Relaxed surfaces of V2Ga5 (P4/mbm)

Miller indices refer to the conventional cell with roughly a = 8.9 Å, c = 2.7 Å. A slab's termination, or an adsorbate's site, needn't be the most stable one. Unless it was free, the lattice is the bulk crystal's, which may come from another functional.

A (210) slab (60 Ga and 24 V atoms), relaxed in r2SCAN+rVV10 with the first 34 atoms held:
84
Lattice="5.3775 0 0 0 19.9422 0 0 0 26.2507" pbc="T T F"
Ga 0 10.58 10.899
Ga 2.689 10.58 10.899
Ga 0 13.256 10.994
Ga 2.689 13.256 10.994
Ga 0 19.812 11.268
Ga 2.689 19.812 11.268
Ga 0 7.977 11.603
Ga 2.689 7.977 11.603
Ga 0 16.084 11.937
Ga 2.689 16.084 11.937
Ga 0 2.698 12.211
Ga 2.689 2.698 12.211
Ga 0 5.374 12.306
Ga 2.689 5.374 12.306
V 1.344 11.808 12.88
V 4.033 11.808 12.88
V 1.344 0.717 13.44
V 4.033 0.717 13.44
Ga 0 18.282 13.466
Ga 2.689 18.282 13.466
Ga 0 13.96 13.597
Ga 2.689 13.96 13.597
Ga 0 9.637 13.727
Ga 2.689 9.637 13.727
V 1.344 7.26 13.754
V 4.033 7.26 13.754
V 1.344 16.111 14.314
V 4.033 16.111 14.314
Ga 0 2.603 14.887
Ga 2.689 2.603 14.887
Ga 0 5.279 14.982
Ga 2.689 5.279 14.982
Ga 0 11.835 15.257
Ga 2.689 11.835 15.257
Ga 0 7.527 7.245
Ga 2.689 7.527 7.245
Ga 0 15.639 7.305
Ga 2.689 15.639 7.305
Ga 0 4.455 7.732
Ga 2.689 4.455 7.732
Ga 0 10.691 8.245
Ga 2.689 10.691 8.245
Ga 0 13.19 8.384
Ga 2.689 13.19 8.384
V 1.344 19.741 9.05
V 4.033 19.741 9.05
Ga 0 2.072 9.297
Ga 2.689 2.072 9.297
V 1.344 8.735 9.419
V 4.033 8.735 9.419
Ga 0 17.495 9.373
Ga 2.689 17.495 9.373
Ga 0 6.32 9.582
Ga 2.689 6.32 9.582
V 1.344 15.211 9.783
V 4.033 15.211 9.783
V 1.344 4.111 10.38
V 4.033 4.111 10.38
Ga 0 0.043 15.617
Ga 2.689 0.043 15.617
Ga 0 7.993 15.927
Ga 2.689 7.993 15.927
Ga 0 14.657 16.132
Ga 2.689 14.657 16.132
Ga 0 17.382 16.226
Ga 2.689 17.382 16.226
V 1.344 3.798 16.812
V 4.033 3.798 16.812
V 1.344 12.741 17.388
V 4.033 12.741 17.388
V 1.344 19.168 17.724
V 4.033 19.168 17.724
Ga 0 1.646 17.826
Ga 2.689 1.646 17.826
Ga 0 5.828 17.905
Ga 2.689 5.828 17.905
Ga 0 10.489 17.925
Ga 2.689 10.489 17.925
V 1.344 8.17 18.131
V 4.033 8.17 18.131
Ga 0 14.596 18.787
Ga 2.689 14.596 18.787
Ga 0 17.187 18.914
Ga 2.689 17.187 18.914

A (210) slab (60 Ga and 24 V atoms), relaxed in r2SCAN+rVV10 with the first 28 atoms held:
84
Lattice="5.3775 0 0 0 19.9422 0 0 0 26.1912" pbc="T T F"
Ga 0 15.954 11.268
Ga 2.689 15.954 11.268
Ga 0 4.119 11.603
Ga 2.689 4.119 11.603
Ga 0 10.675 11.877
Ga 2.689 10.675 11.877
Ga 0 13.351 11.972
Ga 2.689 13.351 11.972
V 1.344 19.785 12.546
V 4.033 19.785 12.546
Ga 0 6.317 13.132
Ga 2.689 6.317 13.132
V 1.344 8.694 13.105
V 4.033 8.694 13.105
Ga 0 1.994 13.263
Ga 2.689 1.994 13.263
V 1.344 15.237 13.42
V 4.033 15.237 13.42
Ga 0 17.614 13.393
Ga 2.689 17.614 13.393
V 1.344 4.146 13.98
V 4.033 4.146 13.98
Ga 0 10.58 14.553
Ga 2.689 10.58 14.553
Ga 0 13.256 14.648
Ga 2.689 13.256 14.648
Ga 0 19.812 14.923
Ga 2.689 19.812 14.923
Ga 0 3.626 6.979
Ga 2.689 3.626 6.979
Ga 0 12.182 7.443
Ga 2.689 12.182 7.443
Ga 0 18.636 7.908
Ga 2.689 18.636 7.908
Ga 0 1.196 8.09
Ga 2.689 1.196 8.09
V 1.344 7.765 8.752
V 4.033 7.765 8.752
Ga 0 5.526 9.012
Ga 2.689 5.526 9.012
Ga 0 10.014 9.02
Ga 2.689 10.014 9.02
Ga 0 14.405 9.064
Ga 2.689 14.405 9.064
V 1.344 16.73 9.151
V 4.033 16.73 9.151
V 1.344 3.248 9.461
V 4.033 3.248 9.461
V 1.344 12.171 9.983
V 4.033 12.171 9.983
Ga 0 18.566 10.599
Ga 2.689 18.566 10.599
Ga 0 1.305 10.701
Ga 2.689 1.305 10.701
Ga 0 7.939 10.951
Ga 2.689 7.939 10.951
Ga 0 8.001 15.265
Ga 2.689 8.001 15.265
Ga 0 16.012 15.573
Ga 2.689 16.012 15.573
Ga 0 2.694 15.797
Ga 2.689 2.694 15.797
Ga 0 5.404 15.885
Ga 2.689 5.404 15.885
V 1.344 11.756 16.549
V 4.033 11.756 16.549
V 1.344 0.792 17.048
V 4.033 0.792 17.048
V 1.344 7.169 17.378
V 4.033 7.169 17.378
Ga 0 9.517 17.473
Ga 2.689 9.517 17.473
Ga 0 13.939 17.501
Ga 2.689 13.939 17.501
Ga 0 18.498 17.629
Ga 2.689 18.498 17.629
V 1.344 16.209 17.767
V 4.033 16.209 17.767
Ga 0 2.618 18.462
Ga 2.689 2.618 18.462
Ga 0 5.205 18.581
Ga 2.689 5.205 18.581
Ga 0 11.776 19.081
Ga 2.689 11.776 19.081

A (100) slab (40 Ga and 16 V atoms), relaxed in r2SCAN+rVV10 with the first 28 atoms held:
56
Lattice="5.3775 0 0 0 8.9184 0 0 0 31.8622" pbc="T T F"
Ga 0 0 11.739
Ga 2.689 0 11.739
Ga 0 6.276 12.274
Ga 2.689 6.276 12.274
V 1.344 1.604 13.343
V 4.033 1.604 13.343
Ga 0 3.925 13.556
Ga 2.689 3.925 13.556
Ga 0 8.384 14.382
Ga 2.689 8.384 14.382
V 1.344 6.063 14.595
V 4.033 6.063 14.595
Ga 0 1.816 15.664
Ga 2.689 1.816 15.664
Ga 0 4.459 16.198
Ga 2.689 4.459 16.198
Ga 0 7.102 16.733
Ga 2.689 7.102 16.733
V 1.344 2.856 17.802
V 4.033 2.856 17.802
Ga 0 0.535 18.015
Ga 2.689 0.535 18.015
Ga 0 4.994 18.841
Ga 2.689 4.994 18.841
V 1.344 7.315 19.054
V 4.033 7.315 19.054
Ga 0 2.643 20.123
Ga 2.689 2.643 20.123
Ga 0 4.254 7.253
Ga 2.689 4.254 7.253
Ga 0 6.714 7.886
Ga 2.689 6.714 7.886
Ga 0 0.536 9.042
Ga 2.689 0.536 9.042
V 1.344 2.808 8.954
V 4.033 2.808 8.954
Ga 0 4.965 9.965
Ga 2.689 4.965 9.965
V 1.344 7.347 10.1
V 4.033 7.347 10.1
Ga 0 2.636 11.238
Ga 2.689 2.636 11.238
Ga 0 8.903 20.715
Ga 2.689 8.903 20.715
Ga 0 6.273 21.149
Ga 2.689 6.273 21.149
V 1.344 1.682 22.224
V 4.033 1.682 22.224
Ga 0 3.911 22.88
Ga 2.689 3.911 22.88
V 1.344 6.123 23.339
V 4.033 6.123 23.339
Ga 0 8.419 23.4
Ga 2.689 8.419 23.4
Ga 0 1.862 24.718
Ga 2.689 1.862 24.718

A (201) slab (60 Ga and 24 V atoms), relaxed in r2SCAN+rVV10:
84
Lattice="8.9184 0 0 0 10.4142 0 0 0 27.9486" pbc="T T F"
Ga 0.462 4.342 7.495
Ga 3.997 9.549 7.495
Ga 7.103 3.261 7.842
Ga 6.274 8.467 7.842
V 6.052 0.797 8.018
Ga 4.582 3.137 8.021
V 7.325 6.004 8.018
Ga 8.795 8.345 8.021
Ga 1.952 2.377 8.363
Ga 2.507 7.583 8.362
V 2.745 4.911 8.654
V 1.713 10.119 8.654
Ga 8.466 1.231 8.987
Ga 4.911 6.438 8.988
Ga 3.909 0.801 9.507
Ga 0.55 6.008 9.507
V 6.091 2.082 10.229
Ga 7.066 4.604 10.2
V 7.286 7.289 10.229
Ga 6.311 9.811 10.2
Ga 4.464 4.166 10.496
Ga 8.914 9.373 10.496
Ga 1.844 3.7 10.781
Ga 2.615 8.907 10.78
V 1.618 1.04 10.855
V 2.841 6.247 10.855
Ga 8.372 2.522 11.46
Ga 5.005 7.729 11.46
Ga 3.939 1.903 11.909
Ga 0.52 7.11 11.91
Ga 6.275 0.794 12.549
V 6.081 3.483 12.503
Ga 7.102 6.001 12.549
V 7.297 8.691 12.503
Ga 0.021 0.32 12.83
Ga 4.438 5.527 12.83
V 1.597 2.424 13.142
Ga 1.799 5.105 13.091
V 2.862 7.631 13.142
Ga 2.66 10.312 13.091
Ga 8.387 3.995 13.751
Ga 4.99 9.203 13.751
Ga 3.928 3.293 14.198
Ga 0.531 8.5 14.198
V 6.056 4.864 14.806
V 7.322 10.071 14.807
Ga 6.259 2.183 14.858
Ga 7.119 7.39 14.858
Ga 8.897 1.762 15.119
Ga 4.48 6.969 15.118
Ga 2.643 1.287 15.4
V 1.622 3.805 15.446
Ga 1.816 6.494 15.4
V 2.838 9.012 15.446
Ga 4.979 0.178 16.039
Ga 8.399 5.385 16.039
Ga 3.913 4.766 16.488
Ga 0.546 9.973 16.488
V 7.3 1.041 17.094
V 6.078 6.248 17.093
Ga 6.303 3.588 17.168
Ga 7.075 8.795 17.168
Ga 0.005 3.122 17.452
Ga 4.455 8.33 17.452
Ga 2.608 2.685 17.749
V 1.632 5.206 17.719
Ga 1.852 7.892 17.749
V 2.827 10.413 17.72
Ga 5.009 1.28 18.442
Ga 8.369 6.487 18.442
Ga 0.452 0.85 18.961
Ga 4.007 6.058 18.961
V 7.205 2.377 19.295
V 6.173 7.584 19.295
Ga 6.412 4.912 19.587
Ga 6.966 10.119 19.586
V 2.867 1.284 19.931
Ga 0.124 4.15 19.928
V 1.593 6.491 19.93
Ga 4.336 9.358 19.928
Ga 2.644 4.028 20.106
Ga 1.816 9.235 20.107
Ga 4.921 2.946 20.454
Ga 8.456 8.153 20.454

A (001) slab (40 Ga and 16 V atoms, net moment 0.2 μB), relaxed in r2SCAN+rVV10:
56
Lattice="8.9184 0 0 0 8.9184 0 0 0 25.315" pbc="T T F"
V 2.779 1.633 7.597
V 7.238 2.827 7.597
Ga 0.028 4.539 8.46
Ga 4.488 8.839 8.46
Ga 7.052 0.455 8.589
Ga 0.481 1.855 8.581
Ga 4.941 2.604 8.581
Ga 2.593 4.004 8.589
Ga 6.337 5.067 8.565
Ga 1.878 8.311 8.565
Ga 3.953 6.279 8.728
Ga 8.412 7.098 8.728
V 2.816 1.632 10.035
V 7.275 2.827 10.035
V 1.624 6.065 9.974
V 6.083 7.313 9.974
Ga 4.451 0.007 11.265
Ga 7.065 0.541 11.307
Ga 0.521 1.84 11.293
Ga 4.98 2.62 11.293
Ga 2.606 3.918 11.307
Ga 8.911 4.452 11.265
Ga 6.299 4.995 11.283
Ga 3.927 6.308 11.35
Ga 8.387 7.07 11.35
Ga 1.84 8.382 11.283
V 1.61 6.062 12.618
V 6.07 7.316 12.618
V 2.849 1.603 12.697
V 7.308 2.856 12.697
Ga 7.078 0.536 14.032
Ga 0.532 1.848 13.965
Ga 4.991 2.611 13.965
Ga 2.619 3.923 14.032
Ga 0.008 4.467 14.049
Ga 6.313 5 14.008
Ga 3.938 6.299 14.022
Ga 8.397 7.079 14.022
Ga 1.853 8.377 14.008
Ga 4.467 8.911 14.049
V 2.835 1.605 15.341
V 7.295 2.854 15.341
V 1.643 6.091 15.28
V 6.103 7.286 15.28
Ga 0.506 1.82 16.587
Ga 4.965 2.639 16.587
Ga 6.325 4.915 16.726
Ga 3.978 6.315 16.734
Ga 8.437 7.063 16.734
Ga 1.866 8.463 16.726
Ga 7.04 0.608 16.75
Ga 2.581 3.852 16.75
Ga 4.431 0.08 16.855
Ga 8.89 4.38 16.855
V 1.68 6.092 17.718
V 6.139 7.286 17.718

A (110) slab (40 Ga and 16 V atoms), relaxed in r2SCAN+rVV10 with the first 22 atoms held:
56
Lattice="5.3775 0 0 0 12.6125 0 0 0 25.6818" pbc="T T F"
V 1.344 3.153 11.319
V 4.033 3.153 11.319
Ga 0 7.969 11.339
Ga 2.689 7.969 11.339
Ga 0 10.95 11.339
Ga 2.689 10.95 11.339
Ga 0 0.906 12.096
Ga 2.689 0.906 12.096
Ga 0 5.4 12.096
Ga 2.689 5.4 12.096
Ga 0 3.153 13.586
Ga 2.689 3.153 13.586
V 1.344 7.192 13.586
V 4.033 7.192 13.586
Ga 0 9.459 13.586
Ga 2.689 9.459 13.586
V 1.344 11.727 13.586
V 4.033 11.727 13.586
Ga 0 0.906 15.077
Ga 2.689 0.906 15.077
Ga 0 5.4 15.077
Ga 2.689 5.4 15.077
Ga 0 3.153 6.82
Ga 2.689 3.153 6.82
Ga 0 9.459 6.967
Ga 2.689 9.459 6.967
V 1.344 0.918 7.434
V 4.033 0.918 7.434
V 1.344 5.389 7.434
V 4.033 5.389 7.434
Ga 0 7.335 8.597
Ga 2.689 7.335 8.597
Ga 0 11.584 8.597
Ga 2.689 11.584 8.597
Ga 0 1.76 9.487
Ga 2.689 1.76 9.487
Ga 0 4.546 9.487
Ga 2.689 4.546 9.487
V 1.344 9.459 9.606
V 4.033 9.459 9.606
Ga 0 7.99 15.813
Ga 2.689 7.99 15.813
Ga 0 10.928 15.813
Ga 2.689 10.928 15.813
V 1.344 3.153 15.972
V 4.033 3.153 15.972
Ga 0 1.508 17.65
Ga 2.689 1.508 17.65
Ga 0 4.798 17.65
Ga 2.689 4.798 17.65
V 1.344 9.459 17.626
V 4.033 9.459 17.626
Ga 0 7.26 18.369
Ga 2.689 7.26 18.369
Ga 0 11.659 18.369
Ga 2.689 11.659 18.369

A (401) slab (60 Ga and 24 V atoms, net moment 1.8 μB), relaxed in r2SCAN+rVV10:
84
Lattice="8.9184 0 0 0 13.9717 0 0 0 25.7508" pbc="T T F"
Ga 2.599 6.615 7.358
Ga 1.86 13.601 7.358
Ga 5.09 5.735 8.227
Ga 8.288 12.72 8.227
V 2.893 4.254 8.29
V 1.566 11.239 8.29
Ga 4.76 2.355 8.426
Ga 8.618 9.34 8.426
Ga 0.532 5.359 8.756
Ga 3.927 12.345 8.756
Ga 2.011 1.762 8.857
Ga 2.448 8.748 8.857
V 6.051 0.002 9.065
V 7.327 6.988 9.065
Ga 7.163 4.456 9.791
Ga 6.215 11.442 9.791
Ga 8.377 0.913 9.907
Ga 5.001 7.899 9.907
V 2.85 6.226 10.008
V 1.609 13.212 10.008
Ga 4.542 4.19 10.316
Ga 8.836 11.176 10.316
Ga 3.886 0.478 10.466
Ga 0.573 7.464 10.466
Ga 1.802 3.803 10.632
Ga 2.657 10.789 10.632
V 6.082 2.046 10.703
V 7.296 9.031 10.703
V 1.607 1.303 11.636
Ga 8.357 2.972 11.646
Ga 7.101 6.514 11.612
V 2.852 8.288 11.636
Ga 5.021 9.958 11.646
Ga 6.277 13.5 11.612
Ga 4.464 6.21 12.034
Ga 8.914 13.196 12.034
Ga 3.912 2.497 12.273
Ga 0.547 9.483 12.273
Ga 1.826 5.889 12.421
Ga 2.633 12.874 12.421
V 6.048 4.132 12.497
V 7.33 11.118 12.497
Ga 6.285 1.614 13.33
V 1.589 3.37 13.254
Ga 7.093 8.599 13.33
V 2.871 10.356 13.254
Ga 8.371 5.005 13.478
Ga 5.006 11.991 13.478
Ga 0.005 1.292 13.717
Ga 4.455 8.278 13.717
Ga 2.642 0.988 14.139
Ga 3.898 4.53 14.105
V 6.066 6.2 14.114
Ga 1.818 7.974 14.139
Ga 0.562 11.516 14.105
V 7.312 13.185 14.114
V 1.623 5.457 15.048
V 2.836 12.443 15.048
Ga 6.261 3.699 15.119
Ga 7.116 10.685 15.119
Ga 5.032 0.038 15.285
Ga 8.345 7.024 15.285
Ga 0.083 3.312 15.435
Ga 4.377 10.298 15.435
V 7.309 1.276 15.743
V 6.069 8.262 15.743
Ga 3.918 6.589 15.844
Ga 0.541 13.575 15.844
Ga 2.704 3.046 15.96
Ga 1.755 10.032 15.96
V 2.868 0.515 16.686
V 1.592 7.5 16.686
Ga 6.47 5.74 16.894
Ga 6.908 12.726 16.894
Ga 4.991 2.143 16.995
Ga 8.386 9.129 16.995
Ga 0.301 5.148 17.325
Ga 4.158 12.133 17.325
Ga 0.63 1.768 17.523
V 7.352 3.249 17.46
Ga 3.829 8.754 17.523
V 6.025 10.235 17.46
Ga 7.058 0.887 18.393
Ga 6.319 7.873 18.393
